Relaxed structures from a DFT study of octafluorocyclobutane adsorbed on fluorinated monoclinic HfO2(-111), with 18.3 F per nm²

They can include metastable forms and reference structures, such as a clean host or a free molecule. Learned potentials proposed many of the starting structures, and made any amorphous part.

A slab (C4F56Hf36O48), relaxed in r2SCAN+rVV10 with the first 48 atoms held:
144
Lattice="11.8704 0 0 -4.9449 11.0328 0 0 0 32" pbc="T T F"
F 9.338 1.95 5.002
F 3.736 5.632 5
F -1.868 9.308 5
F 0.893 5.012 5.549
F 6.496 1.331 5.55
F 7.156 8.689 5.55
F 2.478 2.905 5.79
F 8.741 6.584 5.793
F 3.136 10.257 5.793
F -0.059 2.375 5.91
F 6.208 6.051 5.912
F 0.603 9.726 5.913
F 7.902 3.656 6.112
F 2.297 7.333 6.113
F -3.308 11.009 6.113
F 10.588 0.273 6.436
F 4.982 3.952 6.436
F -0.624 7.63 6.437
O 4.238 0.622 6.831
Hf 9.644 2.478 6.787
O -1.368 4.301 6.831
Hf 4.039 6.155 6.787
O 4.898 7.978 6.832
Hf -1.566 9.832 6.787
Hf 6.326 0.195 7.047
Hf 0.721 3.875 7.045
Hf 6.986 7.552 7.046
Hf 3.796 2.488 7.232
Hf -1.809 6.166 7.234
Hf 4.457 9.844 7.234
F 8.348 0.873 7.5
F 2.743 4.551 7.499
F -2.862 8.229 7.502
Hf 0.484 0.349 7.714
Hf 6.749 4.027 7.713
Hf 1.143 7.705 7.713
F 1.806 2.053 7.871
O 5.873 2.157 7.941
F 8.072 5.729 7.873
O 0.267 5.835 7.941
F 2.467 9.407 7.875
O 6.533 9.512 7.942
O -0.677 2.062 8.205
O 5.588 5.74 8.205
O -0.017 9.419 8.206
O 8.494 3.226 8.455
O 2.889 6.904 8.455
O -2.716 10.583 8.455
O 3.812 2.911 9.175
O -1.794 6.59 9.171
O 4.472 10.271 9.171
O 6.6 0.204 9.481
O 1 3.882 9.485
O 7.259 7.556 9.476
O 0.211 0.252 9.816
O 6.476 3.929 9.816
O 0.872 7.604 9.816
Hf 5.504 1.972 10.093
Hf -0.104 5.651 10.091
Hf 6.164 9.327 10.087
O 4.212 0.42 10.277
Hf -0.291 2.312 10.298
O -1.395 4.098 10.265
Hf 5.973 5.989 10.297
O 4.868 7.775 10.263
Hf 0.367 9.666 10.298
O 9.634 1.685 10.539
Hf 8.53 3.471 10.515
O 4.025 5.361 10.537
Hf 2.926 7.15 10.51
O -1.58 9.039 10.53
Hf -2.682 10.823 10.512
Hf 8.345 0.131 10.715
Hf 2.742 3.804 10.723
Hf -2.868 7.487 10.714
O 1.766 1.847 10.989
O 8.026 5.531 10.986
O 2.419 9.207 10.987
O 7.248 1.903 11.332
O 1.64 5.579 11.345
O -3.97 9.257 11.327
O -1.175 6.545 11.636
O 5.091 10.214 11.636
O 4.433 2.863 11.654
O -0.253 2.565 12.349
O 6.006 6.248 12.35
O 0.391 9.898 12.353
O 2.637 0.025 12.607
O 8.916 3.732 12.607
O 3.305 7.401 12.604
F 0.164 0.054 12.935
O 2.372 3.614 12.865
F 6.436 3.747 12.914
O -3.239 7.307 12.855
F 0.828 7.407 12.938
O 3.029 10.97 12.852
Hf 1.491 1.754 13.083
Hf 7.757 5.443 13.082
Hf 2.147 9.114 13.086
F 5.511 1.198 13.301
F -0.119 4.91 13.311
F 6.157 8.576 13.322
Hf 4.463 3.284 13.591
Hf -1.167 6.968 13.579
Hf 5.102 10.636 13.574
Hf 1.921 5.589 13.715
Hf 7.533 1.9 13.758
Hf -3.687 9.266 13.76
O 9.627 1.477 13.942
O 4.005 5.156 13.941
Hf -1.404 3.308 14.039
Hf 4.853 6.982 14.037
O -1.603 8.837 13.98
Hf -0.749 10.66 14.037
F 3.275 1.792 14.335
F -2.363 5.512 14.381
F 3.912 9.173 14.377
F 0.341 2.122 14.689
F 6.595 5.79 14.689
F 0.998 9.491 14.694
F 8.356 3.373 14.914
F 2.705 7.057 14.898
F -2.897 10.752 14.914
F 5.878 2.827 14.966
F 0.145 6.573 15.021
F 6.433 10.229 15.015
F 7.409 0.731 15.243
F 1.687 4.46 15.219
F 8.013 8.116 15.251
F 4.518 0.176 15.82
F -1.078 3.834 15.821
F 5.16 7.485 15.828
F 3.881 3.532 16.365
F 2.189 2.255 16.953
C 3.019 3.21 17.362
F 2.833 5.607 17.622
F 0.987 4.464 17.934
C 2.309 4.444 18.029
C 3.738 2.885 18.72
F 5.039 3.192 18.693
F 3.561 1.645 19.165
C 2.869 3.988 19.429
F 3.557 4.912 20.097
F 1.918 3.463 20.209

A slab (C4F56Hf36O48), relaxed in r2SCAN+rVV10 with the first 48 atoms held:
144
Lattice="11.8704 0 0 -4.9449 11.0328 0 0 0 32" pbc="T T F"
F 9.338 1.95 5.002
F 3.736 5.632 5
F -1.868 9.308 5
F 0.893 5.012 5.549
F 6.496 1.331 5.55
F 7.156 8.689 5.55
F 2.478 2.905 5.79
F 8.741 6.584 5.793
F 3.136 10.257 5.793
F -0.059 2.375 5.91
F 6.208 6.051 5.912
F 0.603 9.726 5.913
F 7.902 3.656 6.112
F 2.297 7.333 6.113
F -3.308 11.009 6.113
F 10.588 0.273 6.436
F 4.982 3.952 6.436
F -0.624 7.63 6.437
O 4.238 0.622 6.831
Hf 9.644 2.478 6.787
O -1.368 4.301 6.831
Hf 4.039 6.155 6.787
O 4.898 7.978 6.832
Hf -1.566 9.832 6.787
Hf 6.326 0.195 7.047
Hf 0.721 3.875 7.045
Hf 6.986 7.552 7.046
Hf 3.796 2.488 7.232
Hf -1.809 6.166 7.234
Hf 4.457 9.844 7.234
F 8.348 0.873 7.5
F 2.743 4.551 7.499
F -2.862 8.229 7.502
Hf 0.484 0.349 7.714
Hf 6.749 4.027 7.713
Hf 1.143 7.705 7.713
F 1.806 2.053 7.871
O 5.873 2.157 7.941
F 8.072 5.729 7.873
O 0.267 5.835 7.941
F 2.467 9.407 7.875
O 6.533 9.512 7.942
O -0.677 2.062 8.205
O 5.588 5.74 8.205
O -0.017 9.419 8.206
O 8.494 3.226 8.455
O 2.889 6.904 8.455
O -2.716 10.583 8.455
O 3.812 2.911 9.175
O -1.794 6.59 9.171
O 4.472 10.271 9.171
O 6.6 0.204 9.481
O 1 3.882 9.485
O 7.259 7.556 9.476
O 0.211 0.252 9.816
O 6.476 3.929 9.816
O 0.872 7.604 9.816
Hf 5.504 1.972 10.093
Hf -0.104 5.651 10.091
Hf 6.164 9.327 10.087
O 4.212 0.42 10.276
Hf -0.291 2.312 10.298
O -1.395 4.098 10.265
Hf 5.973 5.989 10.297
O 4.868 7.775 10.263
Hf 0.367 9.666 10.298
O 9.634 1.685 10.539
Hf 8.53 3.471 10.515
O 4.025 5.361 10.537
Hf 2.926 7.15 10.509
O -1.58 9.039 10.53
Hf -2.682 10.823 10.512
Hf 8.345 0.131 10.716
Hf 2.742 3.804 10.722
Hf -2.868 7.487 10.714
O 1.766 1.847 10.988
O 8.026 5.531 10.986
O 2.419 9.207 10.987
O 7.248 1.903 11.332
O 1.64 5.579 11.344
O -3.97 9.257 11.327
O -1.176 6.545 11.636
O 5.091 10.214 11.636
O 4.433 2.863 11.654
O -0.253 2.566 12.349
O 6.006 6.248 12.35
O 0.392 9.898 12.353
O 2.637 0.026 12.606
O 8.916 3.733 12.607
O 3.305 7.401 12.603
F 0.164 0.054 12.935
O 2.372 3.615 12.864
F 6.436 3.747 12.914
O -3.239 7.307 12.855
F 0.827 7.407 12.937
O 3.029 10.971 12.852
Hf 1.491 1.754 13.083
Hf 7.757 5.443 13.082
Hf 2.148 9.114 13.086
F 5.51 1.199 13.301
F -0.119 4.911 13.31
F 6.157 8.576 13.322
Hf 4.462 3.284 13.591
Hf -1.167 6.968 13.579
Hf 5.103 10.637 13.574
Hf 1.921 5.59 13.714
Hf 7.533 1.9 13.759
Hf -3.687 9.266 13.761
O 9.626 1.478 13.942
O 4.004 5.156 13.94
Hf -1.404 3.308 14.038
Hf 4.854 6.982 14.036
O -1.603 8.837 13.979
Hf -0.749 10.66 14.036
F 3.274 1.793 14.337
F -2.363 5.512 14.381
F 3.912 9.173 14.377
F 0.341 2.122 14.689
F 6.595 5.791 14.689
F 0.998 9.49 14.694
F 8.355 3.373 14.914
F 2.704 7.058 14.897
F -2.897 10.752 14.914
F 5.876 2.827 14.967
F 0.145 6.573 15.021
F 6.433 10.229 15.015
F 7.408 0.731 15.244
F 1.686 4.461 15.217
F 8.013 8.115 15.251
F 4.518 0.175 15.819
F -1.079 3.834 15.821
F 5.159 7.485 15.828
F 3.88 3.542 16.367
F 2.187 2.27 16.965
C 3.016 3.23 17.365
F 2.838 5.628 17.615
F 0.981 4.497 17.91
C 2.302 4.469 18.019
C 3.731 2.92 18.728
F 5.027 3.246 18.707
F 3.569 1.679 19.179
C 2.844 4.016 19.427
F 3.514 4.943 20.108
F 1.885 3.481 20.189

A slab (C4F56Hf36O48), relaxed in r2SCAN+rVV10 with the first 48 atoms held:
144
Lattice="11.8704 0 0 -4.9449 11.0328 0 0 0 32" pbc="T T F"
F 9.338 1.95 5.002
F 3.736 5.632 5
F -1.868 9.308 5
F 0.893 5.012 5.549
F 6.496 1.331 5.55
F 7.156 8.689 5.55
F 2.478 2.905 5.79
F 8.741 6.584 5.793
F 3.136 10.257 5.793
F -0.059 2.375 5.91
F 6.208 6.051 5.912
F 0.603 9.726 5.913
F 7.902 3.656 6.112
F 2.297 7.333 6.113
F -3.308 11.009 6.113
F 10.588 0.273 6.436
F 4.982 3.952 6.436
F -0.624 7.63 6.437
O 4.238 0.622 6.831
Hf 9.644 2.478 6.787
O -1.368 4.301 6.831
Hf 4.039 6.155 6.787
O 4.898 7.978 6.832
Hf -1.566 9.832 6.787
Hf 6.326 0.195 7.047
Hf 0.721 3.875 7.045
Hf 6.986 7.552 7.046
Hf 3.796 2.488 7.232
Hf -1.809 6.166 7.234
Hf 4.457 9.844 7.234
F 8.348 0.873 7.5
F 2.743 4.551 7.499
F -2.862 8.229 7.502
Hf 0.484 0.349 7.714
Hf 6.749 4.027 7.713
Hf 1.143 7.705 7.713
F 1.806 2.053 7.871
O 5.873 2.157 7.941
F 8.072 5.729 7.873
O 0.267 5.835 7.941
F 2.467 9.407 7.875
O 6.533 9.512 7.942
O -0.677 2.062 8.205
O 5.588 5.74 8.205
O -0.017 9.419 8.206
O 8.494 3.226 8.455
O 2.889 6.904 8.455
O -2.716 10.583 8.455
O 3.811 2.912 9.17
O -1.794 6.593 9.171
O 4.472 10.268 9.175
O 6.605 0.204 9.485
O 0.995 3.879 9.476
O 7.26 7.559 9.479
O 0.211 0.251 9.817
O 6.477 3.926 9.816
O 0.871 7.607 9.815
Hf 5.502 1.973 10.09
Hf -0.102 5.65 10.088
Hf 6.165 9.327 10.092
O 4.211 0.42 10.267
Hf -0.293 2.312 10.297
O -1.397 4.097 10.263
Hf 5.972 5.988 10.296
O 4.872 7.775 10.274
Hf 0.37 9.666 10.299
O 9.631 1.683 10.538
Hf 8.531 3.471 10.511
O 4.024 5.361 10.53
Hf 2.924 7.146 10.512
O -1.577 9.04 10.537
Hf -2.68 10.826 10.514
Hf 8.345 0.127 10.722
Hf 2.737 3.809 10.714
Hf -2.865 7.486 10.715
O 1.76 1.853 10.985
O 8.024 5.53 10.984
O 2.424 9.202 10.991
O 7.245 1.901 11.343
O 1.636 5.58 11.329
O -3.963 9.258 11.332
O 4.431 2.868 11.637
O -1.174 6.537 11.637
O 5.092 10.216 11.65
O -0.257 2.571 12.349
O 5.995 6.216 12.351
O 0.404 9.913 12.351
O 2.653 0.056 12.604
O 8.911 3.731 12.604
O 3.302 7.387 12.608
F 0.171 0.066 12.917
O 2.367 3.628 12.855
F 6.436 3.725 12.941
O -3.238 7.293 12.852
F 0.825 7.406 12.939
O 3.027 10.967 12.863
Hf 1.492 1.764 13.083
Hf 7.752 5.437 13.083
Hf 2.151 9.107 13.089
F 5.488 1.224 13.31
F -0.11 4.899 13.322
F 6.165 8.551 13.297
Hf 4.441 3.289 13.577
Hf -1.165 6.959 13.575
Hf 5.119 10.64 13.584
Hf 7.522 1.903 13.73
Hf 1.917 5.585 13.76
Hf -3.686 9.251 13.761
O 9.608 1.48 13.92
O -1.592 8.831 13.949
Hf -1.413 3.304 14.032
O 4.001 5.156 13.98
Hf 4.856 6.98 14.038
Hf -0.749 10.659 14.034
F 3.243 1.836 14.38
F -2.356 5.496 14.38
F 3.933 9.163 14.355
F 0.328 2.108 14.688
F 6.604 5.806 14.692
F 0.994 9.478 14.691
F 8.318 3.366 14.905
F 2.704 7.075 14.91
F -2.869 10.733 14.908
F 5.76 2.878 15.017
F 0.162 6.55 15.018
F 6.517 10.175 14.969
F 7.318 0.764 15.232
F 8.057 8.083 15.245
F 1.742 4.436 15.251
F 4.513 0.158 15.816
F -1.106 3.799 15.827
F 5.175 7.514 15.821
F 9.636 0.153 16.447
F 2.836 9.326 16.916
C 8.935 0.309 17.592
F 8.591 1.585 17.736
C 2.799 10.338 17.796
F 1.589 10.878 17.838
F 5.728 9.941 18.514
C 4.708 10.737 18.852
C 3.404 9.928 19.19
F 3.57 8.622 19.385
F 10.037 0.59 19.768
F 2.726 10.469 20.209

A slab (C4F56Hf36O48), relaxed in r2SCAN+rVV10 with the first 48 atoms held:
144
Lattice="11.8704 0 0 -4.9449 11.0328 0 0 0 32" pbc="T T F"
F 9.338 1.95 5.002
F 3.736 5.632 5
F -1.868 9.308 5
F 0.893 5.012 5.549
F 6.496 1.331 5.55
F 7.156 8.689 5.55
F 2.478 2.905 5.79
F 8.741 6.584 5.793
F 3.136 10.257 5.793
F -0.059 2.375 5.91
F 6.208 6.051 5.912
F 0.603 9.726 5.913
F 7.902 3.656 6.112
F 2.297 7.333 6.113
F -3.308 11.009 6.113
F 10.588 0.273 6.436
F 4.982 3.952 6.436
F -0.624 7.63 6.437
O 4.238 0.622 6.831
Hf 9.644 2.478 6.787
O -1.368 4.301 6.831
Hf 4.039 6.155 6.787
O 4.898 7.978 6.832
Hf -1.566 9.832 6.787
Hf 6.326 0.195 7.047
Hf 0.721 3.875 7.045
Hf 6.986 7.552 7.046
Hf 3.796 2.488 7.232
Hf -1.809 6.166 7.234
Hf 4.457 9.844 7.234
F 8.348 0.873 7.5
F 2.743 4.551 7.499
F -2.862 8.229 7.502
Hf 0.484 0.349 7.714
Hf 6.749 4.027 7.713
Hf 1.143 7.705 7.713
F 1.806 2.053 7.871
O 5.873 2.157 7.941
F 8.072 5.729 7.873
O 0.267 5.835 7.941
F 2.467 9.407 7.875
O 6.533 9.512 7.942
O -0.677 2.062 8.205
O 5.588 5.74 8.205
O -0.017 9.419 8.206
O 8.494 3.226 8.455
O 2.889 6.904 8.455
O -2.716 10.583 8.455
O 3.811 2.912 9.174
O -1.794 6.59 9.172
O 4.472 10.271 9.171
O 6.6 0.204 9.479
O 1 3.881 9.484
O 7.26 7.557 9.477
O 0.211 0.252 9.816
O 6.476 3.929 9.816
O 0.872 7.604 9.816
Hf 5.505 1.972 10.091
Hf -0.103 5.65 10.091
Hf 6.164 9.327 10.088
O 4.212 0.42 10.275
Hf -0.291 2.311 10.299
O -1.394 4.097 10.266
Hf 5.973 5.989 10.297
O 4.869 7.775 10.264
Hf 0.367 9.666 10.297
O 9.633 1.685 10.538
Hf 8.53 3.471 10.514
O 4.025 5.361 10.537
Hf 2.926 7.149 10.511
O -1.581 9.039 10.531
Hf -2.681 10.824 10.513
Hf 8.345 0.131 10.715
Hf 2.74 3.804 10.721
Hf -2.868 7.487 10.715
O 1.764 1.847 10.99
O 8.026 5.531 10.986
O 2.419 9.208 10.984
O 7.247 1.903 11.332
O 1.64 5.579 11.343
O -3.969 9.258 11.33
O 4.432 2.862 11.648
O -1.174 6.545 11.638
O 5.091 10.215 11.638
O 6.009 6.249 12.349
O -0.256 2.557 12.351
O 0.39 9.894 12.352
O 2.643 0.034 12.608
O 8.919 3.733 12.604
O 3.306 7.409 12.603
F 0.165 0.051 12.94
O 2.367 3.612 12.861
F 6.436 3.743 12.918
O -3.238 7.305 12.856
F 0.83 7.404 12.941
O 3.027 10.971 12.853
Hf 1.491 1.753 13.09
Hf 7.757 5.441 13.084
Hf 2.147 9.115 13.083
F 5.504 1.197 13.297
F -0.117 4.902 13.311
F 6.155 8.576 13.323
Hf 4.458 3.285 13.582
Hf -1.164 6.966 13.578
Hf 5.101 10.637 13.576
Hf 1.918 5.581 13.727
Hf 7.524 1.896 13.762
Hf -3.688 9.263 13.761
O 4.004 5.159 13.915
O 9.617 1.476 13.951
Hf -1.409 3.304 14.034
Hf 4.853 6.982 14.033
O -1.604 8.834 13.981
Hf -0.75 10.658 14.038
F 3.272 1.81 14.357
F -2.361 5.513 14.38
F 3.91 9.174 14.38
F 0.335 2.123 14.691
F 6.592 5.787 14.688
F 0.999 9.483 14.692
F 8.339 3.379 14.908
F 2.713 7.044 14.905
F -2.901 10.753 14.911
F 5.854 2.821 14.97
F 0.155 6.556 15.018
F 6.427 10.227 15.019
F 7.394 0.729 15.246
F 1.716 4.442 15.23
F 8.008 8.114 15.252
F 4.515 0.159 15.821
F -1.093 3.835 15.816
F 5.158 7.475 15.828
F 4.05 3.882 16.455
F 2.199 2.021 16.931
C 3.341 4.049 17.595
F 2.987 5.324 17.719
C 2.155 3.039 17.804
F 0.943 3.573 17.84
F 5.089 2.679 18.545
C 4.056 3.466 18.866
C 2.76 2.644 19.202
F 2.939 1.342 19.405
F 4.422 4.366 19.776
F 2.071 3.183 20.216
